Relaxed structures from a DFT study of a 5-layer stack of BN in Ab Bc Ab Bc Ab stacking; sites lettered from the bottom, anions in capitals

They can include metastable forms, forms that only their symmetry keeps from distorting, and reference structures, such as a clean host or a free molecule. Many lattices were held, and may come from another functional.

A free-standing sheet (5 B and 5 N atoms), relaxed in r2SCAN+rVV10:
10
Lattice="2.1632 -1.2489 0 2.1632 1.2489 0 0 0 27" pbc="T T F"
N 0 0 6.961
B 1.442 0 6.963
N 1.442 0 10.239
B 2.884 0 10.239
N 0 0 13.5
B 1.442 0 13.5
N 1.442 0 16.761
B 2.884 0 16.761
N 0 0 20.039
B 1.442 0 20.037

A free-standing sheet (5 B and 5 N atoms), relaxed in rev-vdW-DF2:
10
Lattice="2.1726 -1.2544 0 2.1726 1.2544 0 0 0 27" pbc="T T F"
N 0 0 6.969
B 1.448 0 6.97
N 1.448 0 10.241
B 2.897 0 10.241
N 0 0 13.5
B 1.448 0 13.5
N 1.448 0 16.759
B 2.897 0 16.759
N 0 0 20.031
B 1.448 0 20.03

A free-standing sheet (5 B and 5 N atoms), relaxed in optB86b-vdW:
10
Lattice="2.1739 -1.2551 0 2.1739 1.2551 0 0 0 27" pbc="T T F"
N 0 0 6.995
B 1.449 0 6.996
N 1.449 0 10.253
B 2.899 0 10.253
N 0 0 13.5
B 1.449 0 13.5
N 1.449 0 16.747
B 2.899 0 16.747
N 0 0 20.005
B 1.449 0 20.004

A free-standing sheet (5 B and 5 N atoms), relaxed in LDA:
10
Lattice="2.156 -1.2447 0 2.156 1.2447 0 0 0 27" pbc="T T F"
N 0 0 7.044
B 1.437 0 7.047
N 1.437 0 10.272
B 2.875 0 10.272
N 0 0 13.5
B 1.437 0 13.5
N 1.437 0 16.728
B 2.875 0 16.728
N 0 0 19.956
B 1.437 0 19.953
